Relaxed structures from a DFT study of SiH2N(C(CH3)(NCH(CH3)2))(CH(CH3)2) adsorbed on Co(0001)

They can include metastable forms and reference structures, such as a clean host or a free molecule. Learned potentials proposed many of the starting structures, and made any amorphous part.

A slab (C8Co100H19N2Si, net moment 163.6 μB), relaxed in rev-vdW-DF2 with the first 50 atoms held:
130
Lattice="12.3913 0 0 -6.1956 10.7311 0 0 0 25" pbc="T T F"
Co 0 1.431 6
Co 2.478 1.431 6
Co 4.956 1.431 6
Co 7.435 1.431 6
Co 9.913 1.431 6
Co -1.239 3.577 6
Co 1.239 3.577 6
Co 3.717 3.577 6
Co 6.196 3.577 6
Co 8.674 3.577 6
Co -2.478 5.723 6
Co 0 5.723 6
Co 2.478 5.723 6
Co 4.957 5.723 6
Co 7.435 5.723 6
Co -3.717 7.87 6
Co -1.239 7.87 6
Co 1.239 7.87 6
Co 3.717 7.87 6
Co 6.196 7.87 6
Co -4.957 10.016 6
Co -2.478 10.016 6
Co 0 10.016 6
Co 2.478 10.016 6
Co 4.957 10.016 6
Co 1.239 0.715 8.001
Co 3.717 0.715 8.001
Co 6.196 0.715 8.001
Co 8.674 0.715 8.001
Co 11.152 0.715 8.001
Co 0 2.862 8.001
Co 2.478 2.862 8.001
Co 4.957 2.862 8.001
Co 7.435 2.862 8.001
Co 9.913 2.862 8.001
Co -1.239 5.008 8.001
Co 1.239 5.008 8.001
Co 3.717 5.008 8.001
Co 6.196 5.008 8.001
Co 8.674 5.008 8.001
Co -2.478 7.154 8.001
Co 0 7.154 8.001
Co 2.478 7.154 8.001
Co 4.957 7.154 8.001
Co 7.435 7.154 8.001
Co -3.717 9.3 8.001
Co -1.239 9.3 8.001
Co 1.239 9.3 8.001
Co 3.717 9.3 8.001
Co 6.196 9.3 8.001
Co 4.955 1.436 10.031
Co 7.432 1.434 10.037
Co 9.909 1.432 10.028
Co -1.244 3.575 10.033
Co 1.238 3.577 10.041
Co 3.714 3.576 10.038
Co 6.196 3.582 10.041
Co 8.668 3.576 10.04
Co -2.482 5.716 10.014
Co -0.005 5.72 10.042
Co 2.476 5.719 10.044
Co 4.955 5.723 10.037
Co 7.434 5.728 10.037
Co -1.246 7.87 10.049
Co 1.237 7.866 10.04
Co 3.714 7.863 10.032
Co -0.004 10.011 10.036
Co 2.479 10.015 10.034
Co 0.012 1.426 10.054
Co 2.46 1.421 10.058
Co -3.716 7.891 10.051
Co 6.196 7.887 10.051
Co -4.953 10.017 10.109
Co -2.471 10.009 10.06
Co 4.976 10.001 10.053
Co 11.097 0.731 11.934
Co 6.204 0.727 11.958
Co 8.654 0.717 11.97
Co 3.728 0.756 11.954
Co -0.007 2.895 11.97
Co 2.467 2.87 11.982
Co 4.955 2.882 11.971
Co 7.427 2.868 11.986
Co 9.9 2.876 11.971
Co -1.251 5.008 11.978
Co 1.242 5.007 11.988
Co 3.716 5.009 11.987
Co 6.191 5.014 11.98
Co 8.668 5 11.977
Co -2.495 7.096 11.98
Co 0.014 7.124 11.983
Co 2.479 7.147 11.98
Co 7.436 7.133 11.962
Co 4.948 7.155 11.966
Co -1.163 9.28 12.035
Co 1.267 9.298 11.977
Co 3.712 9.276 11.96
Co 1.181 0.758 12.119
Co 6.219 9.308 12.139
Co -3.675 9.355 12.063
H -0.975 9.317 13.653
N -5.807 10.402 13.735
H 10.974 0.729 13.848
Si -2.29 8.308 13.832
H 4.548 0.897 14.046
C -5.017 9.286 14.03
N -3.603 9.561 14.173
C 11.68 0.239 14.577
H 7.546 7.209 14.56
H 5.872 7.792 14.589
H 4.212 9.199 14.705
H 2.172 0.774 14.833
C 6.906 8.072 14.818
H 0.368 2.109 14.859
C 4.268 0.562 15.064
C -3.328 10.706 15.126
H -1.899 7.751 15.172
C 4.61 9.994 15.356
H -1.149 10.598 15.413
C -0.224 1.394 15.452
H 4.29 1.457 15.704
H -1.1 1.931 15.848
H 3.75 10.552 15.758
H 7.014 8.231 15.904
H 5.139 9.537 16.204
H 0.374 1.045 16.305
C -3.616 10.258 16.564
H -4.661 9.959 16.715
H -2.97 9.411 16.842
H 2.791 0.356 17.255

A slab (C8Co100H19N2Si, net moment 163.9 μB), relaxed in rev-vdW-DF2 with the first 50 atoms held:
130
Lattice="12.3913 0 0 -6.1956 10.7311 0 0 0 25" pbc="T T F"
Co 0 1.431 6
Co 2.478 1.431 6
Co 4.956 1.431 6
Co 7.435 1.431 6
Co 9.913 1.431 6
Co -1.239 3.577 6
Co 1.239 3.577 6
Co 3.717 3.577 6
Co 6.196 3.577 6
Co 8.674 3.577 6
Co -2.478 5.723 6
Co 0 5.723 6
Co 2.478 5.723 6
Co 4.957 5.723 6
Co 7.435 5.723 6
Co -3.717 7.87 6
Co -1.239 7.87 6
Co 1.239 7.87 6
Co 3.717 7.87 6
Co 6.196 7.87 6
Co -4.957 10.016 6
Co -2.478 10.016 6
Co 0 10.016 6
Co 2.478 10.016 6
Co 4.957 10.016 6
Co 1.239 0.715 8.001
Co 3.717 0.715 8.001
Co 6.196 0.715 8.001
Co 8.674 0.715 8.001
Co 11.152 0.715 8.001
Co 0 2.862 8.001
Co 2.478 2.862 8.001
Co 4.957 2.862 8.001
Co 7.435 2.862 8.001
Co 9.913 2.862 8.001
Co -1.239 5.008 8.001
Co 1.239 5.008 8.001
Co 3.717 5.008 8.001
Co 6.196 5.008 8.001
Co 8.674 5.008 8.001
Co -2.478 7.154 8.001
Co 0 7.154 8.001
Co 2.478 7.154 8.001
Co 4.957 7.154 8.001
Co 7.435 7.154 8.001
Co -3.717 9.3 8.001
Co -1.239 9.3 8.001
Co 1.239 9.3 8.001
Co 3.717 9.3 8.001
Co 6.196 9.3 8.001
Co -0.002 1.432 10.043
Co 2.476 1.432 10.04
Co 7.42 1.415 10.034
Co 9.911 1.432 10.038
Co -1.232 3.582 10.042
Co 1.232 3.58 10.045
Co 3.704 3.58 10.009
Co 8.698 3.592 9.985
Co -2.478 5.733 10.043
Co -0.002 5.728 10.046
Co 2.477 5.729 10.037
Co -3.718 7.863 10.039
Co -1.239 7.874 10.048
Co 1.235 7.874 10.045
Co 3.718 7.865 10.04
Co 6.199 7.866 10.034
Co -4.956 10.016 10.04
Co -2.48 10.014 10.045
Co 2.48 10.013 10.044
Co 4.957 10.017 10.041
Co 4.969 1.429 10.06
Co 6.178 3.601 10.058
Co 4.98 5.704 10.079
Co 7.411 5.698 10.082
Co -0.003 10.027 10.06
Co 7.522 2.9 11.89
Co 1.226 0.711 11.984
Co 3.682 0.689 11.975
Co 8.691 0.719 11.98
Co 11.149 0.715 11.987
Co -0.012 2.86 11.991
Co 2.434 2.864 11.976
Co 4.829 2.885 11.99
Co 9.922 2.868 11.969
Co -1.24 5.012 11.988
Co 1.227 5.017 11.984
Co 3.692 5.027 11.962
Co 8.685 5.012 11.981
Co 7.443 7.147 11.97
Co -2.482 7.155 11.99
Co -0.003 7.159 11.991
Co 2.473 7.16 11.982
Co 4.958 7.157 11.962
Co -3.729 9.289 11.983
Co -1.25 9.29 11.99
Co 1.25 9.289 11.986
Co 3.718 9.302 11.982
Co 6.195 9.304 11.972
Co 6.208 0.676 12.091
Co 6.217 4.958 12.381
H 4.503 2.797 13.529
Si 6.238 2.409 13.587
H 6.106 0.768 13.772
H 5.435 7.01 13.841
N 6.044 5.167 14.517
C 5.592 6.548 14.848
H 8.081 0.598 14.944
H 3.502 5.987 14.942
H 7.618 7.323 14.91
N 6.548 2.988 15.222
H 6.359 8.503 15.329
H 9.08 2.014 15.353
H 3.842 7.659 15.43
C 6.298 4.319 15.492
C 4.209 6.623 15.497
C 6.668 7.453 15.454
C 8.327 1.314 15.743
H 5.66 0.442 15.955
C 7.091 2.06 16.256
H 6.854 7.282 16.523
H 8.775 0.744 16.571
H 4.185 6.324 16.555
C 6.005 1.108 16.76
C 6.343 4.705 16.953
H 5.134 1.662 17.14
H 7.429 2.678 17.096
H 5.888 5.675 17.131
H 7.388 4.763 17.296
H 6.4 0.479 17.572
H 5.822 3.963 17.572

A slab (C8Co100H19N2Si, net moment 163.5 μB), relaxed in rev-vdW-DF2 with the first 50 atoms held:
130
Lattice="12.3913 0 0 -6.1956 10.7311 0 0 0 25" pbc="T T F"
Co 0 1.431 6
Co 2.478 1.431 6
Co 4.956 1.431 6
Co 7.435 1.431 6
Co 9.913 1.431 6
Co -1.239 3.577 6
Co 1.239 3.577 6
Co 3.717 3.577 6
Co 6.196 3.577 6
Co 8.674 3.577 6
Co -2.478 5.723 6
Co 0 5.723 6
Co 2.478 5.723 6
Co 4.957 5.723 6
Co 7.435 5.723 6
Co -3.717 7.87 6
Co -1.239 7.87 6
Co 1.239 7.87 6
Co 3.717 7.87 6
Co 6.196 7.87 6
Co -4.957 10.016 6
Co -2.478 10.016 6
Co 0 10.016 6
Co 2.478 10.016 6
Co 4.957 10.016 6
Co 1.239 0.715 8.001
Co 3.717 0.715 8.001
Co 6.196 0.715 8.001
Co 8.674 0.715 8.001
Co 11.152 0.715 8.001
Co 0 2.862 8.001
Co 2.478 2.862 8.001
Co 4.957 2.862 8.001
Co 7.435 2.862 8.001
Co 9.913 2.862 8.001
Co -1.239 5.008 8.001
Co 1.239 5.008 8.001
Co 3.717 5.008 8.001
Co 6.196 5.008 8.001
Co 8.674 5.008 8.001
Co -2.478 7.154 8.001
Co 0 7.154 8.001
Co 2.478 7.154 8.001
Co 4.957 7.154 8.001
Co 7.435 7.154 8.001
Co -3.717 9.3 8.001
Co -1.239 9.3 8.001
Co 1.239 9.3 8.001
Co 3.717 9.3 8.001
Co 6.196 9.3 8.001
Co -0.005 1.433 10.044
Co 2.474 1.429 10.042
Co 4.952 1.423 10.027
Co 7.438 1.432 10.016
Co 1.229 3.578 10.034
Co 3.704 3.583 10.032
Co 6.193 3.591 10.04
Co -2.484 5.721 10.038
Co 0.004 5.726 10.03
Co 2.488 5.729 10.041
Co -3.718 7.871 10.022
Co -1.235 7.872 10.036
Co 1.249 7.872 10.04
Co 6.197 7.87 10.036
Co -4.957 10.018 10.042
Co -2.479 10.014 10.043
Co 0.003 10.009 10.037
Co 2.487 10.013 10.04
Co 4.956 10.024 10.043
Co 9.908 1.453 10.059
Co -1.262 3.576 10.071
Co 8.669 3.579 10.088
Co 4.977 5.717 10.074
Co 7.43 5.708 10.078
Co 3.729 7.867 10.053
Co 4.912 2.823 11.939
Co 1.228 0.713 11.985
Co 3.701 0.706 11.987
Co 6.182 0.705 11.956
Co 8.662 0.705 11.96
Co 11.135 0.735 11.985
Co 7.362 2.841 12.005
Co -0.011 2.857 11.977
Co 2.456 2.851 11.973
Co -1.187 5.043 11.966
Co 1.254 5.009 11.963
Co 3.71 5.001 11.985
Co -2.476 7.189 11.955
Co 0.022 7.18 11.965
Co 2.488 7.163 11.982
Co 4.983 7.161 11.995
Co 7.451 7.162 11.98
Co -3.728 9.297 11.981
Co -1.238 9.308 11.985
Co 1.243 9.306 11.984
Co 3.723 9.309 11.988
Co 6.197 9.304 11.982
Co 9.86 2.893 12.124
Co 6.184 4.94 12.118
Co 8.737 5.052 12.061
N 8.989 3.904 13.678
C 7.637 3.432 13.894
H 3.775 4.483 14.023
H -0.803 5.005 14.025
Si 7.171 6.29 14.048
N 6.655 4.513 14.184
H 8.287 1.461 14.437
H -2.079 6.219 14.444
H 6.55 1.666 14.635
H -1.078 2.604 14.616
C 7.516 2.174 14.757
C -1.601 5.282 14.758
H 6.04 6.947 14.785
C 9.806 4.138 14.925
H 4.285 5.952 14.934
C 4.237 4.857 14.962
H 8.312 6.484 15.004
H 5.402 3.11 15.126
C 5.586 4.19 15.202
C 10.581 2.896 15.389
H 9.943 2.03 15.589
H 9.081 4.425 15.709
H -1.062 5.468 15.702
H 7.665 2.385 15.832
H 3.545 4.561 15.767
H -1.258 3.135 16.311
C 6.08 4.52 16.619
H 7.076 4.105 16.821
H 6.13 5.609 16.765
H 5.382 4.106 17.361

A slab (C8Co100H19N2Si, net moment 163.9 μB), relaxed in rev-vdW-DF2 with the first 50 atoms held:
130
Lattice="12.3913 0 0 -6.1956 10.7311 0 0 0 25" pbc="T T F"
Co 0 1.431 6
Co 2.478 1.431 6
Co 4.956 1.431 6
Co 7.435 1.431 6
Co 9.913 1.431 6
Co -1.239 3.577 6
Co 1.239 3.577 6
Co 3.717 3.577 6
Co 6.196 3.577 6
Co 8.674 3.577 6
Co -2.478 5.723 6
Co 0 5.723 6
Co 2.478 5.723 6
Co 4.957 5.723 6
Co 7.435 5.723 6
Co -3.717 7.87 6
Co -1.239 7.87 6
Co 1.239 7.87 6
Co 3.717 7.87 6
Co 6.196 7.87 6
Co -4.957 10.016 6
Co -2.478 10.016 6
Co 0 10.016 6
Co 2.478 10.016 6
Co 4.957 10.016 6
Co 1.239 0.715 8.001
Co 3.717 0.715 8.001
Co 6.196 0.715 8.001
Co 8.674 0.715 8.001
Co 11.152 0.715 8.001
Co 0 2.862 8.001
Co 2.478 2.862 8.001
Co 4.957 2.862 8.001
Co 7.435 2.862 8.001
Co 9.913 2.862 8.001
Co -1.239 5.008 8.001
Co 1.239 5.008 8.001
Co 3.717 5.008 8.001
Co 6.196 5.008 8.001
Co 8.674 5.008 8.001
Co -2.478 7.154 8.001
Co 0 7.154 8.001
Co 2.478 7.154 8.001
Co 4.957 7.154 8.001
Co 7.435 7.154 8.001
Co -3.717 9.3 8.001
Co -1.239 9.3 8.001
Co 1.239 9.3 8.001
Co 3.717 9.3 8.001
Co 6.196 9.3 8.001
Co -0.001 1.43 10.037
Co 7.431 1.433 10.038
Co 9.91 1.434 10.044
Co -1.242 3.578 10.045
Co 1.235 3.578 10.038
Co 3.716 3.578 10.037
Co 6.196 3.577 10.039
Co 8.672 3.578 10.047
Co -2.484 5.719 10.037
Co -0.001 5.72 10.045
Co 2.475 5.726 10.042
Co 4.955 5.724 10.04
Co 7.436 5.725 10.039
Co -1.241 7.856 10.003
Co 1.234 7.872 10.043
Co 3.713 7.871 10.043
Co 6.191 7.869 10.033
Co -0.003 10.033 10.046
Co 2.478 10.017 10.041
Co 4.953 10.02 10.037
Co 2.491 1.421 10.055
Co 4.947 1.414 10.072
Co -3.715 7.894 10.063
Co -4.938 10.004 10.068
Co -2.498 10.013 10.082
Co -1.205 9.239 11.949
Co 1.205 0.728 11.965
Co 8.697 0.717 11.977
Co 11.147 0.72 11.985
Co -0.01 2.867 11.981
Co 2.461 2.881 11.959
Co 4.955 2.898 11.964
Co 7.445 2.885 11.983
Co 9.913 2.868 11.989
Co -1.241 5.008 11.987
Co 1.237 5.012 11.986
Co 3.713 5.02 11.98
Co 6.193 5.015 11.982
Co 8.675 5.014 11.985
Co -2.464 7.146 11.957
Co 0.003 7.146 11.982
Co 7.423 7.144 11.959
Co 2.475 7.155 11.987
Co 4.946 7.153 11.979
Co 1.249 9.289 11.987
Co 3.713 9.3 11.983
Co 6.17 9.307 11.958
Co 3.685 0.717 12.075
Co 6.251 0.76 12.05
Co -3.712 9.304 12.165
H 6.355 1.018 13.637
Si -0.857 10.395 13.793
H 7.487 7.711 13.904
H 4.404 2.492 14.079
N -3.805 9.42 14.194
N 3.78 0.558 14.342
H 1.894 2.432 14.485
C -4.542 8.271 14.8
C 3.968 1.935 14.939
H -2.764 7.033 14.86
C -3.298 10.368 14.939
H 6.013 9.418 15.008
H -0.326 9.865 15.096
C 2.654 2.636 15.26
H 2.822 3.724 15.272
C -3.615 7.287 15.512
C 6.56 8.625 15.544
H 5.913 7.735 15.556
H 8.222 6.358 15.716
H 5.935 1.545 15.839
C 5.002 2.079 16.062
H 2.242 2.351 16.238
H 5.25 3.148 16.15
C -3.566 10.484 16.417
H -3.218 7.661 16.467
H 1.669 0.258 16.593
H 6.717 8.941 16.583
H 3.416 0.318 16.919
H -3.624 9.497 16.882
H 4.64 1.748 17.046
